Relaxed structures: amorphous Zr34Hf33Ti33 oxide

A learned potential made each cell by melting and quenching, and DFT then relaxed it at 0 K.

A cell of the glass, with its volume free (Hf11O66Ti11Zr11), relaxed in r2SCAN+rVV10:
99
Lattice="10.5627 0 0 0 10.5627 0 0 0 10.5627" pbc="T T T"
O 10.144 7.749 0.056
O 7.684 1.895 0.199
Hf 3.848 9.339 0.243
O 3.037 3.239 0.323
O 4.72 0.732 0.355
O 9.802 3.349 0.454
Hf 6.146 7.056 0.586
O 5.879 9.08 0.63
Hf 9.554 1.148 0.704
O 8.01 6.25 0.819
O 1.903 8.808 0.761
Hf 6.516 0.474 1.114
Zr 1.235 3.653 1.117
O 4.094 7.269 1.098
O 1.016 1.534 1.425
Zr 7.655 3.67 1.391
O 0.492 5.658 1.449
O 5.899 5.08 1.53
Ti 9.536 6.798 1.454
Hf 2.137 6.984 1.641
O 6.242 2.393 2.149
O 3.436 10.007 2.198
Hf 1.352 10.098 2.307
O 9.946 10.477 2.327
O 8.839 2.158 2.471
O 2.773 5.03 2.471
O 8.553 4.756 2.909
O 5.985 7.574 2.868
O 0.826 8.068 2.937
O 8.858 7.493 3.043
O 6.237 10.557 3.021
Zr 4.787 5.675 3.063
O 0.922 3.375 3.174
O 3.364 7.384 3.56
Zr 4.582 9.248 3.642
Hf 10.312 1.718 3.723
O 4.856 3.743 3.927
O 1.518 0.601 4.06
Zr 5.814 1.868 4.092
Ti 1.994 4.46 4.187
O 4.169 0.749 4.322
Ti 10.237 7.449 4.403
Zr 7.288 7.656 4.547
Ti 8.362 4.594 4.631
O 1.012 5.901 4.603
O 6.299 5.788 4.66
O 9.579 3.258 5.042
O 3.488 5.353 5.099
O 9.03 8.743 5.095
O 5.944 9.063 5.128
O 7.073 3.354 5.25
O 9.525 0.714 5.279
O 8.904 6.219 5.337
O 3.423 9.066 5.503
Hf 2.6 7.208 5.568
O 2.001 3.164 5.698
O 0.805 8.218 5.711
Hf 2.836 1.162 5.751
O 6.733 0.946 5.868
Zr 5.201 4.501 5.92
O 4.652 2.504 6.192
Zr 8.499 2.055 6.46
Hf 10.111 9.685 6.521
O 1.157 0.471 6.701
O 6.929 7.705 6.713
O 4.223 7.006 6.876
Zr 5.028 8.901 6.989
O 4.093 0.243 7.173
Ti 5.705 1.323 7.358
O 6.663 5.189 7.403
O 1.823 6.231 7.473
O 8.806 0.212 7.71
O 9.78 3.123 7.735
Zr 1.961 4.016 7.651
O 7.025 2.582 7.832
O 3.908 4.583 7.849
Ti 7.827 6.741 7.902
O 9.193 8.253 7.902
O 2.371 2.145 8.31
O 0.912 9.135 8.302
O 6.299 10.142 8.252
O 9.525 5.836 8.477
Ti 1.333 0.394 8.595
Ti 3.621 6.554 8.727
Hf 0.441 7.279 8.893
Ti 7.958 9.544 8.859
O 4.97 2.354 8.975
Zr 5.983 4.111 8.972
O 4.098 8.356 8.953
Ti 9.62 4.084 9.206
O 7.161 7.656 9.312
O 0.929 4.277 9.421
O 0.006 1.008 9.531
O 5.143 5.918 9.656
O 2.672 0.15 9.818
Ti 3.54 1.842 9.931
O 7.721 4.298 9.868
O 2.181 6.621 9.946
O 8.267 10.109 10.548

A cell of the glass, with its volume free (Hf11O66Ti11Zr11), relaxed in r2SCAN+rVV10:
99
Lattice="10.5664 0 0 0 10.5664 0 0 0 10.5664" pbc="T T T"
O 8.132 8.069 0.049
O 2.234 3.543 0.073
O 5.954 1.548 0.242
O 6.594 4.804 0.201
O 8.518 0.473 0.34
O 8.913 3.278 0.363
Zr 10.179 7.222 0.499
O 5.803 7.156 0.735
O 2.88 8.172 1.02
O 3.287 0.981 1.14
O 0.729 1.707 1.132
Ti 4.923 5.13 1.26
O 1.28 5.893 1.297
Ti 8.066 4.72 1.384
Zr 5.178 0.294 1.584
Zr 9.342 1.688 1.619
O 4.573 3.46 1.945
O 8.777 6.338 2.07
Zr 2.54 2.434 2.323
O 0.378 8.023 2.279
Ti 2.085 7.216 2.443
O 3.758 6.007 2.5
O 6.949 0.907 2.629
O 8.173 3.292 2.673
O 6.34 5.144 2.684
Zr 6.762 7.473 2.763
O 5.391 9.145 2.758
Zr 6.212 2.735 3.214
O 8.155 8.861 3.193
O 4.558 1.345 3.483
O 9.43 1.136 3.561
O 1.689 1.241 3.598
O 10.383 4.113 3.73
O 2.7 8.636 3.705
O 2.739 3.918 3.788
Zr 9.762 7.198 3.848
O 1.203 6.392 3.998
O 5.278 7.197 4.158
Zr 4.511 5.251 4.346
O 7.852 6.629 4.366
Ti 4.461 8.833 4.445
Hf 7.909 10.554 4.351
Hf 1.447 10.155 4.537
Ti 9.117 3.035 4.612
Ti 1.314 4.674 4.641
O 10.356 8.948 4.712
O 7.315 2.037 4.924
O 5.269 3.371 4.974
O 5.927 10.055 5.262
O 3.29 10.196 5.431
Hf 4.634 1.216 5.625
O 10.315 2.414 5.723
O 8.228 4.305 5.705
O 3.265 5.794 5.709
O 9.892 6.584 5.873
O 8.928 0.121 6.062
O 5.907 5.599 6.056
O 3.061 2.217 6.199
O 7.704 8.447 6.24
O 4.417 8.114 6.326
O 1.193 4.459 6.414
Hf 7.86 6.352 6.393
O 0.996 10.405 6.516
Hf 6.532 3.611 6.709
Zr 9.843 8.848 6.749
O 1.215 7.918 7.145
Ti 6.119 9.033 7.111
O 5.836 1.816 7.227
Hf 10.033 1.363 7.345
Hf 4.278 6.213 7.401
Hf 2.711 9.31 7.47
Hf 0.513 6.039 7.599
O 4.582 10.267 7.558
O 4.706 4.197 7.736
Zr 2.761 3.267 7.776
O 8.41 2.404 8.075
O 7.47 4.943 8.142
O 9.061 7.162 8.074
O 6.143 7.262 8.053
O 2.475 5.335 8.302
O 9.714 10.152 8.338
O 1.064 2.053 8.453
O 10.313 4.35 8.502
O 6.948 9.915 8.511
O 3.604 7.79 8.709
Hf 5.507 0.831 9.025
O 3.671 1.865 9.053
Ti 8.793 3.89 9.123
O 2.178 10.069 9.172
O 0.782 6.547 9.567
Zr 7.21 6.569 9.655
Ti 8.829 9.648 9.875
Hf 2.008 1.214 10.056
Ti 2.106 5.293 10.285
O 8.887 5.589 10.333
O 3.9 5.827 10.413
Ti 4.203 8.012 10.449
O 4.947 9.723 10.39
O 10.406 9.106 10.521

A cell of the glass, with its volume free (Hf11O68Ti11Zr12), relaxed in r2SCAN+rVV10:
102
Lattice="10.8192 0 0 0 10.8192 0 0 0 10.8192" pbc="T T T"
O 6.266 1.402 0.323
O 9.577 5.795 0.254
O 7.222 9.444 0.456
O 4.697 9.733 0.54
O 3.616 1.904 0.552
O 1.577 6.59 0.638
O 9.948 0.184 0.707
O 8.703 2.59 0.768
O 10.007 8.41 0.838
O 1.921 9.333 1.047
Ti 2.487 3.458 1.078
O 1.286 1.868 1.308
O 4.841 6.336 1.346
O 6.162 4.106 1.398
Ti 5.3 2.266 1.649
Zr 5.873 8.135 1.556
Zr 8.657 9.809 1.834
Ti 3.445 10.25 1.773
Zr 9.571 6.597 2.079
O 7.79 7.385 2.168
Hf 2.172 7.541 2.253
O 3.874 3.634 2.413
O 4.735 0.73 2.539
O 3.942 8.622 2.559
Hf 8.496 2.545 2.801
O 8.016 0.629 2.871
O 1.493 3.811 2.886
O 9.06 4.624 2.931
O 6.661 9.411 3.035
O 2.12 0.159 3.109
Zr 5.391 5.123 3.057
O 0.435 7.102 3.141
Ti 1.201 1.866 3.157
O 6.423 2.501 3.267
O 10.309 1.85 3.418
O 3.216 6.138 3.536
O 9.4 9.056 3.604
O 5.747 7.121 3.654
Zr 6.2 0.433 4.085
Ti 2.751 4.415 4.157
O 2.124 8.549 4.292
Zr 7.55 8.254 4.529
O 9.029 6.695 4.568
O 4.511 10.026 4.622
O 4.506 4.169 4.679
Ti 8.606 4.885 4.721
O 2.338 2.021 4.791
O 6.811 4.982 4.763
Zr 4.194 7.966 4.85
Hf 0.075 8.346 4.851
O 8.452 2.974 5.034
Zr 2.597 10.589 5.097
O 7.399 10.208 5.422
O 5.556 1.522 5.691
O 0.635 10.096 5.771
O 2.181 4.551 5.898
Zr 5.965 3.341 6.019
O 6.082 8.039 5.98
O 0.392 7.033 6.298
O 9.026 8.415 6.296
O 4.088 6.634 6.442
O 9.501 4.867 6.454
O 3.312 9.098 6.53
Hf 2.375 2.67 6.762
O 9.372 0.852 6.861
Hf 9.259 2.866 7.004
Ti 9.623 6.701 7.017
O 2.481 0.612 7.064
O 0.452 2.371 7.051
O 4.26 3.633 7.189
Zr 8.221 10.094 7.332
Ti 3.415 5.375 7.513
Hf 0.393 0.264 7.611
O 7.306 3.125 7.575
O 7.671 6.508 7.89
Hf 5.818 7.446 7.867
Ti 3.3 9.856 8.156
O 1.955 5.685 8.492
O 6.996 9.018 8.493
O 9.92 9.751 8.592
O 4.81 5.849 8.706
O 7.38 0.702 8.842
O 2.474 2.748 8.793
O 10.038 6.571 8.809
O 1.684 9.471 8.824
O 4.603 8.781 8.888
O 4.364 0.549 8.962
O 9.443 2.754 9.089
O 0.644 0.811 9.574
Ti 3.966 2.266 9.569
O 5.493 3.271 9.597
Hf 7.447 2.556 9.747
Ti 8.191 6.254 9.718
Zr 6.043 10.291 9.831
O 7.466 4.664 9.898
Hf 0.677 5.67 10.018
O 6.606 6.994 10.38
Zr 0.259 9.672 10.433
Hf 5.429 5.171 10.547
O 3.466 4.401 10.722
Hf 10.532 2.113 10.759
O 0.793 3.876 10.817

A cell of the glass, with its volume free (Hf11O66Ti11Zr11), relaxed in r2SCAN+rVV10:
99
Lattice="10.5567 0 0 0 10.5567 0 0 0 10.5567" pbc="T T T"
O 0.259 3.687 0.038
Zr 8.076 10.252 0.093
Zr 2.097 2.54 0.279
O 6.518 1.534 0.445
O 5.495 4.765 0.413
O 6.205 7.395 0.563
Ti 2.102 9.814 0.62
O 3.044 4.591 0.718
O 1.178 7.759 0.741
O 4.114 9.516 0.714
O 0.967 0.847 0.839
O 9.333 8.652 0.849
O 9.568 5.766 0.911
Ti 2.559 6.453 0.934
Zr 7.325 5.677 1.027
O 3.97 2.085 1.118
O 8.943 0.528 1.803
Ti 10.465 4.303 1.824
O 6.859 9.8 1.792
Hf 4.721 3.748 2.019
O 1.233 2.992 2.217
O 1.177 5.745 2.245
O 3.494 7.357 2.152
Hf 5.44 8.438 2.211
Ti 10.456 1.494 2.259
Hf 10.205 7.494 2.317
O 9.165 3.017 2.359
O 1.768 9.535 2.362
O 6.7 4.34 2.498
O 8.326 6.677 2.732
O 5.743 6.661 3.25
Ti 8.093 10.115 3.252
O 5.531 2.307 3.363
O 3.676 4.69 3.464
O 4.364 9.694 3.468
Hf 7.531 2.869 3.615
O 9.579 9.036 3.601
O 0.036 0.952 3.887
Zr 2.663 8.576 3.886
O 10.335 4.628 4.016
O 6.823 8.831 4
O 0.902 7.45 4.053
Ti 4.532 0.914 4.163
O 7.658 0.968 4.227
O 2.927 1.54 4.153
Zr 1.712 5.289 4.267
Ti 7.46 7.183 4.311
Ti 4.819 5.768 4.677
O 3.3 6.753 4.95
O 1.773 9.844 5.083
O 7.883 3.889 5.255
Hf 1.3 1.35 5.412
O 8.904 7.363 5.403
O 1.659 3.499 5.528
Hf 10.496 8.803 5.63
O 5.139 4.32 5.698
O 6.438 6.458 5.714
O 4.842 0.471 5.86
Zr 9.849 4.182 6.03
O 0.784 5.84 6.07
O 10.009 2.111 6.182
O 8.746 9.649 6.312
Zr 6.726 4.718 6.935
O 0.494 10.449 6.959
O 2.21 8.237 7.146
O 2.362 1.572 7.201
O 8.714 5.636 7.163
Ti 2.135 3.525 7.43
Hf 8.284 7.714 7.397
Zr 9.186 0.705 7.527
O 7.237 1.223 7.455
Ti 1.551 6.636 7.525
O 10.362 7.843 7.495
Hf 5.744 10.475 7.505
O 2.942 5.246 7.586
O 6.461 8.58 7.57
O 8.371 3.484 7.943
O 0.44 3.892 7.897
Hf 2.299 10.203 8.039
O 4.129 9.429 8.316
O 5.692 3.716 8.364
O 5.72 6.192 8.4
O 5.141 1.355 8.875
O 8.887 9.365 8.888
O 2.937 3.256 9.108
Zr 9.526 4.817 9.233
O 0.72 6.22 9.183
Hf 7.071 2.489 9.252
Zr 4.259 4.882 9.32
O 8.568 6.781 9.325
Zr 5.29 7.964 9.285
O 8.809 1.284 9.526
O 1.171 9.439 9.504
Hf 10.266 7.971 9.7
O 6.253 9.839 9.747
O 2.854 0.66 9.9
O 3.569 6.841 9.912
O 7.909 4.136 10.335
Ti 4.89 0.656 10.517

A cell of the glass, with its volume free (Hf11O66Ti11Zr11), relaxed in r2SCAN+rVV10:
99
Lattice="10.5312 0 0 0 10.5312 0 0 0 10.5312" pbc="T T T"
Ti 7.075 0.091 0.058
O 6.493 3.825 0.317
Hf 2.569 6.018 0.268
O 7.05 6.908 0.255
O 1.458 1.462 0.549
Zr 0.212 10.155 0.496
O 8.826 0.523 0.748
O 0.593 6.515 0.71
O 4.157 7.534 0.697
Hf 4.726 2.977 0.792
O 10.315 3.646 0.769
O 5.796 1.045 0.967
O 8.763 5.621 1.487
O 1.636 8.948 1.486
Ti 3.338 9.533 1.581
O 2.978 3.645 1.705
Zr 6.028 7.547 1.897
O 8.341 2.961 2.039
O 9.718 8.612 2.013
O 7.123 9.574 1.963
O 2.482 6.296 2.295
O 3.409 0.665 2.361
Ti 0.611 7.513 2.407
O 0.147 0.562 2.502
Zr 1.75 2.019 2.632
Ti 9.495 4.469 2.555
O 5.348 5.66 2.649
O 5.46 2.637 2.739
O 4.734 9.005 2.673
Hf 8.847 10.341 2.86
Hf 5.604 0.328 3.042
Ti 7.084 2.926 3.423
Zr 3.48 4.957 3.439
O 10.401 6.114 3.471
O 0.338 3.352 3.551
O 7.485 1.183 3.659
O 7.113 7.181 3.675
O 8.081 4.551 3.854
O 3.087 2.984 4.069
O 0.965 8.325 4.146
Ti 6.479 5.544 4.511
O 1.511 1.17 4.6
O 6.493 9.631 4.573
O 9.268 9.613 4.689
O 4.622 0.827 4.79
O 2.197 5.838 4.885
O 6.214 3.561 5.052
O 4.694 5.646 5.076
Ti 0.504 6.692 5.152
Zr 7.823 8.226 5.281
Ti 3.141 1.762 5.543
Zr 0.413 3.044 5.569
Hf 0.672 10.008 5.628
O 4.283 8.484 5.723
O 7.27 6.099 6.042
O 10.466 4.929 6.063
O 9.508 7.236 6.066
O 10.055 1.354 6.199
Zr 3.41 6.807 6.229
Hf 5.298 10.062 6.235
O 2.24 3.263 6.383
O 1.523 7.9 6.534
O 2.385 0.21 6.652
O 7.052 0.884 6.784
Zr 6.425 2.813 6.871
O 6.781 8.747 6.925
O 8.333 3.455 7.023
O 4.323 1.924 7.113
Hf 8.908 5.463 7.269
O 10.116 9.683 7.325
O 3.234 5.577 7.705
Hf 8.826 0.853 7.82
O 5.523 4.161 8.051
O 4.438 9.733 8.125
Hf 3.322 3.706 8.243
Hf 0.669 8.229 8.397
O 1.79 2.214 8.477
O 10.387 6.322 8.537
O 7.954 6.927 8.474
O 5.289 7.18 8.644
Hf 2.989 0.609 8.696
Ti 6.922 8.365 8.7
O 8.002 9.855 8.971
O 9.847 2.086 9.182
O 7.339 1.662 9.346
O 8.347 4.748 9.346
O 2.468 7.575 9.334
O 1.312 10.048 9.255
Zr 6.176 5.4 9.54
Ti 4.182 8.398 9.516
O 4 2.192 9.673
O 1.891 4.388 9.687
Ti 0.874 2.832 9.99
O 9.918 8.517 9.976
O 5.976 9.127 10.21
O 4.316 4.909 10.305
Zr 9.242 6.576 10.307
O 3.578 10.044 10.419
Zr 8.391 3.001 10.51

A cell of the glass, with its volume free (Hf11O68Ti11Zr12), relaxed in r2SCAN+rVV10:
102
Lattice="10.7534 0 0 0 10.7534 0 0 0 10.7534" pbc="T T T"
Ti 5.579 3.118 0.014
O 2.999 10.274 0.045
O 1.608 8.321 0.199
O 4.222 8.144 0.433
O 9.809 5.345 0.521
O 1.475 2.446 0.639
Ti 0.316 3.818 0.684
O 1.546 5.588 0.721
O 7.026 4.042 0.799
O 4.205 3.985 0.875
Zr 3.624 6.04 0.883
O 7.868 6.804 0.947
Hf 6.325 8.196 0.903
Ti 10.435 9.852 0.874
O 5.827 10.279 0.932
O 9.532 2.817 1.304
O 10.143 7.957 1.453
O 9.066 10.699 1.536
Zr 7.806 1.613 1.587
O 5.703 2.103 1.746
Ti 2.686 9.131 1.651
O 5.375 6.654 1.984
O 3.267 1.423 2.069
O 1.192 10.281 2.114
Ti 5.075 0.394 2.515
O 2.68 7.42 2.466
O 7.512 8.566 2.471
O 0.431 4.271 2.602
Ti 8.83 7.105 2.597
O 3.976 9.724 2.842
Zr 4.21 3.205 2.93
O 3.373 5.101 2.919
O 6.824 0.244 3.155
Ti 9.532 3.545 3.187
Zr 1.411 5.916 3.174
O 7.839 2.755 3.261
O 8.555 5.243 3.327
Ti 1.633 1.182 3.366
O 10.716 1.81 3.504
O 10.558 6.904 3.792
Zr 4.725 6.515 3.88
O 4.861 1.592 4.099
O 2.497 2.805 4.12
O 5.587 4.617 4.18
Hf 7.495 9.542 4.355
O 8.467 7.756 4.454
O 5.9 7.971 4.608
O 1.418 0.417 5.009
Zr 7.433 4.231 5.046
O 1.818 5.38 5.04
O 9.05 10.631 4.98
O 9.478 3.328 5.07
O 3.517 7.391 5.3
Ti 9.777 7.166 5.543
Zr 10.138 1.362 5.558
O 6.947 2.427 5.907
O 6.394 10.1 5.938
Hf 5.357 1.095 5.978
Zr 2.398 3.637 6.091
O 3.862 10.343 6.077
O 9.135 5.605 6.17
O 0.686 7.808 6.231
Zr 4.92 8.612 6.363
O 3.673 2.085 6.652
O 1.013 2.311 6.76
Hf 2.236 6.556 6.789
Hf 2.296 0.528 6.936
O 6.753 4.68 6.946
O 3.75 4.972 6.889
O 9.092 8.34 7.025
O 0.018 0.123 7.334
O 1.102 4.901 7.336
O 6.364 7.416 7.371
O 9.269 2.405 7.55
O 3.844 7.408 7.729
Zr 9.936 4.556 7.828
O 6.111 1.111 7.95
Hf 0.14 8.91 7.921
Zr 7.161 2.846 8.005
Hf 5.263 5.724 8.145
O 2.078 9.595 8.057
Hf 7.95 7.701 8.614
O 4.692 9.591 8.632
O 1.37 7.26 8.708
O 2.123 1.39 8.917
Zr 0.107 1.664 8.874
O 9.52 6.28 8.901
O 5.579 3.814 9.058
O 8.338 4.068 9.162
Hf 3.15 8.449 9.404
O 0.129 3.611 9.5
O 6.797 6.261 9.566
Hf 5.882 0.035 9.671
O 3.957 6.063 9.713
O 9.872 8.632 9.674
O 7.102 9.052 9.847
O 10.726 0.279 10.243
O 4.522 1.575 10.201
O 7.156 1.698 10.283
Hf 0.148 6.928 10.478
Ti 8.028 5.185 10.625
Ti 2.796 1.287 10.706
